Relaxed structures from a DFT study of a vacancy of W beside a vacancy of Se in free-standing monolayer 2H-WSe2

They can include metastable forms and reference structures, such as a clean host or a free molecule. Learned potentials proposed many of the starting structures, and made any amorphous part.

A slab (Se71W35, charge -1, net moment 1 μB), relaxed in rev-vdW-DF2:
106
Lattice="19.8263 0 0 -9.9132 17.1701 0 0 0 19" pbc="T T F"
Se 6.563 1.916 7.826
Se 9.913 1.919 7.825
Se 13.264 1.916 7.826
Se -1.613 4.804 7.76
Se 1.613 4.804 7.76
Se 4.928 4.76 7.823
Se 8.25 4.768 7.826
Se 11.577 4.768 7.826
Se 14.899 4.76 7.823
Se -3.299 7.635 7.819
Se 3.299 7.635 7.819
Se 6.603 7.627 7.82
Se 9.913 7.629 7.822
Se 13.224 7.627 7.82
Se 0 7.668 7.813
Se -4.944 10.485 7.816
Se -1.649 10.503 7.817
Se 1.649 10.503 7.817
Se 4.944 10.485 7.816
Se 8.259 10.495 7.823
Se 11.567 10.495 7.822
Se -6.575 13.332 7.814
Se 6.574 13.332 7.815
Se -3.29 13.352 7.819
Se 0 13.36 7.816
Se 3.29 13.352 7.819
Se 9.913 13.386 7.837
Se -8.198 16.19 7.837
Se -4.914 16.203 7.798
Se -1.645 16.224 7.82
Se 1.645 16.223 7.82
Se 4.915 16.203 7.799
Se 8.2 16.189 7.841
Se 3.13 1.903 7.895
Se 16.697 1.902 7.897
W 6.616 -0.001 9.501
W 9.913 0.008 9.501
W 13.21 -0.001 9.501
Se 0 1.087 9.497
W 4.897 2.868 9.5
W 8.241 2.858 9.501
W 11.586 2.858 9.501
W 14.93 2.868 9.501
W -1.412 3.063 9.5
W 1.413 3.063 9.5
W -3.273 5.727 9.5
W 3.273 5.727 9.5
W 6.587 5.721 9.5
W 9.913 5.721 9.501
W 13.239 5.721 9.501
W 0 5.761 9.5
W -4.949 8.584 9.5
W -1.651 8.6 9.5
W 1.651 8.6 9.5
W 4.949 8.584 9.5
W 8.257 8.582 9.501
W 11.57 8.583 9.5
W -6.589 11.43 9.5
W -3.297 11.444 9.501
W 3.297 11.444 9.501
W 6.588 11.43 9.501
W 0 11.455 9.501
W 9.913 11.455 9.5
W -8.207 14.288 9.5
W -4.933 14.306 9.5
W -1.644 14.312 9.501
W 1.644 14.312 9.501
W 4.933 14.306 9.501
W 8.207 14.287 9.5
W -6.558 17.085 9.499
W 6.558 17.085 9.502
Se 3.129 1.903 11.104
Se 16.698 1.903 11.105
Se 6.562 1.916 11.175
Se 9.913 1.919 11.177
Se 13.264 1.916 11.176
Se -1.613 4.804 11.24
Se 1.613 4.804 11.239
Se 4.927 4.76 11.178
Se 8.25 4.768 11.175
Se 11.577 4.768 11.175
Se 14.899 4.76 11.178
Se -3.299 7.635 11.181
Se 3.299 7.635 11.181
Se 6.603 7.627 11.181
Se 9.913 7.629 11.179
Se 13.224 7.627 11.181
Se 0 7.668 11.187
Se -4.945 10.485 11.185
Se -1.649 10.502 11.184
Se 1.649 10.502 11.185
Se 4.944 10.485 11.186
Se 8.26 10.495 11.178
Se 11.567 10.495 11.178
Se -6.575 13.332 11.186
Se 6.575 13.332 11.187
Se -3.291 13.352 11.182
Se 0 13.36 11.185
Se 3.29 13.351 11.183
Se 9.913 13.386 11.163
Se -8.203 16.191 11.157
Se -4.915 16.204 11.202
Se -1.645 16.224 11.182
Se 1.645 16.223 11.183
Se 4.914 16.203 11.203
Se 8.2 16.19 11.162

A slab (Se71W35, charge -2), relaxed in rev-vdW-DF2:
106
Lattice="19.8263 0 0 -9.9132 17.1701 0 0 0 19" pbc="T T F"
Se 6.554 1.912 7.827
Se 9.913 1.914 7.826
Se 13.273 1.912 7.827
Se -1.609 4.827 7.755
Se 1.61 4.828 7.755
Se 4.92 4.755 7.824
Se 8.247 4.763 7.827
Se 11.58 4.763 7.827
Se 14.907 4.755 7.824
Se -3.301 7.644 7.82
Se 3.301 7.644 7.82
Se 6.6 7.624 7.822
Se 9.913 7.623 7.821
Se 13.227 7.623 7.822
Se 0 7.688 7.809
Se -4.948 10.491 7.812
Se -1.651 10.511 7.817
Se 1.651 10.511 7.817
Se 4.948 10.491 7.812
Se 8.257 10.488 7.825
Se 11.569 10.488 7.825
Se -6.598 13.345 7.828
Se 6.597 13.344 7.828
Se 9.913 13.35 7.808
Se -3.296 13.353 7.818
Se 0 13.363 7.815
Se 3.296 13.352 7.817
Se -4.919 16.201 7.791
Se -1.648 16.221 7.821
Se 1.648 16.221 7.821
Se 4.919 16.201 7.791
Se 3.103 1.897 7.909
Se 16.725 1.897 7.909
Se -8.228 16.201 7.853
Se 8.227 16.199 7.852
W 9.913 0.004 9.5
Se 0.002 1.111 9.499
W 4.885 2.863 9.5
W 8.237 2.853 9.5
W 11.589 2.853 9.5
W 14.943 2.862 9.5
W -1.393 3.099 9.5
W 1.395 3.099 9.5
W -3.271 5.737 9.5
W 3.271 5.737 9.5
W 6.582 5.716 9.5
W 9.913 5.717 9.5
W 13.245 5.716 9.5
W 0 5.79 9.5
W -4.949 8.591 9.5
W -1.651 8.61 9.5
W 1.651 8.61 9.5
W 4.949 8.591 9.5
W 8.257 8.574 9.5
W 11.569 8.574 9.5
W -6.587 11.431 9.5
W -3.302 11.447 9.5
W 3.301 11.447 9.5
W 6.586 11.43 9.5
W 9.913 11.448 9.5
W 0 11.461 9.5
W -4.931 14.313 9.5
W -1.646 14.309 9.5
W 1.646 14.309 9.5
W 4.931 14.313 9.5
W 8.273 14.274 9.5
W 11.552 14.276 9.5
W -6.568 17.054 9.5
W 6.569 17.053 9.5
W -3.303 17.165 9.5
W 3.303 17.165 9.5
Se 3.103 1.897 11.092
Se 16.725 1.897 11.091
Se -8.229 16.201 11.146
Se 8.228 16.199 11.147
Se 6.554 1.913 11.173
Se 9.914 1.914 11.175
Se 13.273 1.912 11.173
Se -1.609 4.827 11.245
Se 1.609 4.828 11.245
Se 4.92 4.755 11.176
Se 8.247 4.763 11.173
Se 11.58 4.763 11.173
Se 14.907 4.755 11.175
Se -3.301 7.643 11.18
Se 3.301 7.644 11.18
Se 6.6 7.624 11.178
Se 9.913 7.623 11.179
Se 13.227 7.623 11.178
Se 0 7.687 11.19
Se -4.948 10.491 11.188
Se -1.651 10.511 11.183
Se 1.651 10.511 11.183
Se 4.948 10.491 11.188
Se 8.257 10.488 11.175
Se 11.569 10.488 11.175
Se -6.598 13.345 11.172
Se 6.597 13.345 11.172
Se 9.913 13.35 11.192
Se -3.296 13.353 11.183
Se 0 13.363 11.185
Se 3.296 13.352 11.183
Se -4.919 16.201 11.209
Se -1.648 16.221 11.179
Se 1.649 16.221 11.179
Se 4.919 16.201 11.209
